Relaxed structures: NiAg2CuO4

In NiAg2CuO4, every Ag atom was replaced by Li or Na. Each began in the structure of NiAg2CuO4, and the atoms and the lattice relaxed within its symmetry.

NiLi2CuO4 (P2/m), spin-polarized, relaxed in r2SCAN (VASP):
{"group": "P2/m", "cell": {"a": 4.861, "b": 2.87, "c": 4.905, "beta": 91.43}, "sites": [["Cu", "1h", 0.5, 0.5, 0.5], ["Li", "1a", 0, 0, 0], ["Li", "1e", 0.5, 0.5, 0], ["Ni", "1c", 0, 0, 0.5], ["O", "2m", 0.3224, 0, 0.7191], ["O", "2n", 0.1634, 0.5, 0.2726]]}

NiLi2CuO4 (P2/m), spin-polarized, relaxed in PBEsol (VASP) (doubtful):
{"group": "P2/m", "cell": {"a": 4.898, "b": 2.835, "c": 4.925, "beta": 91.91}, "sites": [["Cu", "1h", 0.5, 0.5, 0.5], ["Li", "1a", 0, 0, 0], ["Li", "1f", 0, 0.5, 0.5], ["Ni", "1d", 0.5, 0, 0], ["O", "2m", 0.2718, 0, 0.6804], ["O", "2n", 0.2841, 0.5, 0.1509]]}

NiLi2CuO4 (P2/m), spin-polarized, relaxed in BEEF-vdW (VASP):
{"group": "P2/m", "cell": {"a": 4.96, "b": 2.908, "c": 4.984, "beta": 92.22}, "sites": [["Cu", "1h", 0.5, 0.5, 0.5], ["Li", "1a", 0, 0, 0], ["Li", "1f", 0, 0.5, 0.5], ["Ni", "1d", 0.5, 0, 0], ["O", "2m", 0.2698, 0, 0.6805], ["O", "2n", 0.2795, 0.5, 0.1553]]}

NiNa2CuO4 (P2/m), spin-polarized, relaxed in PBEsol (VASP):
{"group": "P2/m", "cell": {"a": 5.069, "b": 2.943, "c": 5.406, "beta": 91.12}, "sites": [["Cu", "1h", 0.5, 0.5, 0.5], ["Na", "1a", 0, 0, 0], ["Na", "1e", 0.5, 0.5, 0], ["Ni", "1c", 0, 0, 0.5], ["O", "2m", 0.3171, 0, 0.6923], ["O", "2n", 0.1514, 0.5, 0.3096]]}

NiNa2CuO4 (P2/m), spin-polarized, relaxed in BEEF-vdW (VASP):
{"group": "P2/m", "cell": {"a": 5.134, "b": 3.031, "c": 5.491, "beta": 91.93}, "sites": [["Cu", "1h", 0.5, 0.5, 0.5], ["Na", "1a", 0, 0, 0], ["Na", "1e", 0.5, 0.5, 0], ["Ni", "1c", 0, 0, 0.5], ["O", "2m", 0.3182, 0, 0.6952], ["O", "2n", 0.1562, 0.5, 0.3063]]}
